Relaxed point defects in O8La3Bi5Cl4I4 (Pmm2)

Each is one defect in a periodic cell, named by the atoms that it adds and removes. Nearby atoms may have rearranged, and its site needn't be the most stable one. Unless it was free, the lattice is the bulk crystal's, which may come from another functional.

Pb in place of one Bi atom (Bi19Cl16I16La12O32Pb, charge -1), relaxed in r2SCAN+rVV10:
96
Lattice="0 11.3596 0 -11.3356 5.6798 0 0 0 16.3978" pbc="T T T"
O -1.407 1.464 0.035
O -7.077 4.217 0.035
O -4.26 4.217 0.035
O -1.408 4.214 0.036
O -9.926 7.145 0.033
O -7.076 7.143 0.033
O -4.259 7.145 0.037
O -1.408 7.143 0.035
O -9.926 9.896 0.036
O -7.077 9.894 0.032
O -4.258 9.896 0.034
O -1.407 9.895 0.033
O -9.926 12.823 0.039
O -7.077 12.822 0.036
O -4.259 12.824 0.035
O -9.926 15.578 0.034
Bi -2.834 2.84 1.158
Bi -8.501 8.52 1.159
Bi -2.833 8.52 1.158
Bi -8.501 14.201 1.158
La -11.334 5.68 1.394
La -5.668 5.68 1.395
La -0.003 5.679 1.395
La -5.67 11.358 1.395
Cl -8.502 5.684 2.506
Cl -2.834 5.679 2.501
Cl -8.503 11.354 2.506
Cl -2.832 11.359 2.5
Cl -5.667 2.839 2.649
Cl 0 8.52 2.649
Cl -11.331 8.518 2.661
Cl -5.671 8.519 2.661
Cl -5.649 5.668 4.499
Cl -0.018 5.687 4.499
Cl -0.017 11.347 4.498
Cl -5.65 11.366 4.499
Cl -2.83 2.836 4.62
Cl -8.503 8.517 4.63
Cl -2.839 8.517 4.621
Cl -8.503 14.197 4.605
La -11.32 8.517 5.826
La -5.688 8.514 5.824
La -11.326 14.192 5.793
La -5.677 14.194 5.794
Bi -8.5 5.686 6.036
Bi -2.835 5.675 6.035
Bi -8.503 11.346 6.035
Bi -2.834 11.355 6.036
O -7.103 4.263 7.148
O -4.251 4.286 7.136
O -9.961 7.01 7.1
O -7.044 7.009 7.103
O -1.418 7.065 7.136
O -9.96 10.025 7.104
O -7.043 10.024 7.102
O -1.415 9.966 7.136
O -4.252 12.744 7.138
O -9.9 15.625 7.147
O -1.451 1.39 7.155
O -1.451 4.282 7.158
O -4.218 7.071 7.158
O -4.218 9.961 7.156
O -9.9 12.769 7.153
O -7.105 12.767 7.151
Bi -2.843 2.834 8.358
Bi -11.312 5.682 8.354
Bi -5.691 5.682 8.353
Bi -2.823 8.515 8.359
Bi -11.316 11.347 8.355
Bi -5.687 11.347 8.355
Bi -8.501 14.196 8.359
Pb -8.504 8.515 8.508
I -5.65 2.831 10.177
I -0.075 2.838 10.198
I -2.83 5.681 10.221
I -5.593 8.517 10.198
I -0.021 8.52 10.179
I -2.836 11.354 10.219
I -8.502 5.614 10.266
I -8.502 11.414 10.266
I -2.836 2.838 13.322
I -5.67 5.68 13.348
I -8.5 8.519 13.293
I -2.825 8.526 13.321
I -11.332 11.359 13.343
I -5.666 11.357 13.346
I -8.502 14.201 13.33
I -0.002 0.003 13.352
La -8.501 5.679 15.145
La -8.502 11.362 15.148
La -2.833 11.361 15.148
La -2.833 5.68 15.15
Bi -5.668 2.84 15.262
Bi 0 2.842 15.261
Bi -5.666 8.519 15.261
Bi -11.334 14.198 15.262

Pb in place of one Bi atom (Bi19Cl16I16La12O32Pb, charge +1), loosely relaxed in r2SCAN+rVV10:
96
Lattice="0 11.3596 0 -11.3356 5.6798 0 0 0 16.3978" pbc="T T T"
O -7.116 4.246 0.019
O -1.433 7.115 0.031
O -7.265 7.21 0.009
O -4.325 7.162 0.034
O -4.216 9.928 0.016
O -9.899 12.795 0.031
O -7.007 12.839 0.036
O -4.062 12.892 0.004
O -4.309 4.286 0.083
O -1.407 9.844 0.087
O -7.024 9.962 0.081
O -9.927 15.523 0.09
Bi -2.889 3.059 1.221
Bi -2.861 8.499 1.15
Bi -8.442 8.737 1.225
Bi -8.471 14.178 1.152
La -11.333 11.285 1.327
La -5.769 5.74 1.372
La -5.564 11.419 1.371
La 0.001 11.143 1.652
Cl -2.876 5.646 2.529
Cl -8.544 5.725 2.491
Cl -8.454 11.322 2.53
Cl -2.79 11.403 2.491
Cl -5.608 2.879 2.642
Cl -5.724 8.56 2.641
Cl 0.001 2.807 2.661
Cl 0 8.393 2.706
Cl 0.001 5.641 4.536
Cl -5.697 5.692 4.52
Cl -5.637 11.372 4.52
Cl -2.833 2.833 4.635
Cl -8.502 8.513 4.636
Cl -2.85 8.514 4.624
Cl 0 11.317 4.614
Cl -8.486 14.194 4.623
La 0 2.839 5.808
La -5.67 8.513 5.816
La 0 8.486 5.833
La -5.666 14.192 5.816
Bi -8.495 5.669 6.057
Bi -2.834 5.668 6.051
Bi -8.502 11.348 6.051
Bi -2.841 11.349 6.057
O -1.432 1.386 7.164
O -7.094 4.279 7.166
O -4.237 4.279 7.163
O -1.431 4.276 7.168
O -9.904 7.067 7.165
O -7.099 7.067 7.166
O -4.24 7.066 7.161
O -1.435 7.055 7.167
O -9.904 9.956 7.167
O -7.099 9.959 7.163
O -4.241 9.96 7.166
O -1.434 9.95 7.165
O -9.902 12.736 7.168
O -7.097 12.745 7.16
O -4.237 12.747 7.167
O -9.901 15.631 7.165
Bi -2.832 2.826 8.37
Bi -5.664 5.674 8.389
Bi 0 5.665 8.393
Bi -8.504 8.506 8.369
Bi -2.839 8.512 8.374
Bi 0 11.347 8.383
Bi -5.672 11.354 8.389
Bi -8.497 14.192 8.373
I -11.331 14.191 10.142
I -8.491 5.671 10.228
I -2.851 5.683 10.246
I -11.333 8.524 10.198
I -5.663 8.516 10.178
I -8.485 11.361 10.249
I -2.845 11.353 10.227
I -5.674 14.2 10.175
I 0.001 11.265 13.221
I -2.901 2.87 13.264
I -8.429 8.544 13.268
I -2.886 8.545 13.337
I -11.334 11.525 13.251
I -8.446 14.221 13.337
I -5.715 5.705 13.382
I -5.616 11.385 13.387
Pb 0.001 3.074 14.771
La -2.865 5.711 15.115
La -8.468 11.389 15.115
Bi -5.648 2.878 15.237
La -8.628 5.672 15.167
Bi -5.684 8.557 15.237
La -2.704 11.352 15.161
Bi -11.334 14.183 15.283
O -0.753 1.254 16.348
O -10.58 6.932 16.347
O -1.48 4.227 16.382
O -9.852 9.908 16.386

Pb in place of one Bi atom (Bi19Cl16I16La12O32Pb, atomic moments summing to 0.7 μB), relaxed in r2SCAN+rVV10:
96
Lattice="0 11.3596 0 -11.3356 5.6798 0 0 0 16.3978" pbc="T T T"
O -1.407 1.461 0.036
O -7.077 4.214 0.036
O -4.259 4.215 0.035
O -1.408 4.212 0.034
O -9.926 7.143 0.036
O -7.076 7.141 0.036
O -4.259 7.142 0.035
O -1.408 7.14 0.036
O -9.926 9.893 0.035
O -7.077 9.892 0.035
O -4.26 9.893 0.036
O -1.409 9.892 0.036
O -9.926 12.82 0.036
O -7.076 12.818 0.037
O -4.259 12.822 0.037
O -9.927 15.574 0.036
Bi -2.833 2.838 1.155
Bi -8.501 8.517 1.155
Bi -2.834 8.517 1.155
Bi -8.501 14.198 1.154
La -5.668 5.678 1.389
La 0 5.676 1.389
La -5.668 11.355 1.39
La 0.001 11.357 1.39
Cl -8.5 5.682 2.517
Cl -2.833 5.678 2.511
Cl -8.502 11.353 2.518
Cl -2.834 11.358 2.511
Cl -5.668 2.839 2.656
Cl -11.332 8.519 2.67
Cl -5.673 8.518 2.67
Cl 0 8.517 2.656
Cl -5.648 5.669 4.516
Cl -0.019 5.691 4.516
Cl -0.018 11.348 4.514
Cl -5.65 11.37 4.514
Cl -2.834 2.841 4.632
Cl -8.503 8.518 4.645
Cl -2.837 8.516 4.633
Cl -8.503 14.199 4.619
La -11.323 8.519 5.799
La -5.685 8.521 5.8
La -11.325 14.202 5.766
La -5.681 14.198 5.765
Bi -8.5 5.693 6.02
Bi -2.835 5.681 6.016
Bi -8.503 11.346 6.02
Bi -2.834 11.361 6.016
O -4.253 4.291 7.133
O -9.961 7.013 7.101
O -7.044 7.015 7.105
O -1.416 7.068 7.133
O -9.961 10.025 7.105
O -7.045 10.027 7.102
O -1.418 9.966 7.129
O -9.903 12.77 7.149
O -7.106 12.773 7.147
O -4.253 12.753 7.13
O -9.898 15.626 7.147
O -1.453 1.393 7.154
O -7.101 4.27 7.15
O -1.452 4.286 7.156
O -4.218 7.075 7.155
O -4.217 9.967 7.155
Bi -2.85 2.842 8.323
Bi -11.312 5.685 8.324
Bi -5.688 5.685 8.326
Bi -2.818 8.521 8.324
Bi -11.319 11.354 8.327
Bi -5.69 11.354 8.326
Bi -8.503 14.198 8.33
Pb -8.502 8.523 8.485
I -5.648 2.847 10.219
I -0.084 2.813 10.239
I -5.584 8.535 10.238
I -0.022 8.511 10.222
I -8.512 5.619 10.283
I -2.835 5.679 10.261
I -8.493 11.424 10.284
I -2.838 11.359 10.272
I -2.839 2.843 13.321
I -5.664 5.68 13.34
I -0.001 5.676 13.341
I -8.501 8.521 13.286
I -2.824 8.516 13.324
I -5.668 11.362 13.349
I -0.005 11.357 13.347
I -8.5 14.198 13.326
La -8.501 11.356 15.149
La -8.502 5.678 15.15
La -2.833 5.678 15.151
La -2.834 11.356 15.151
Bi -11.334 8.517 15.265
Bi -5.668 8.517 15.265
Bi 0.001 8.517 15.266
Bi -5.668 14.197 15.267
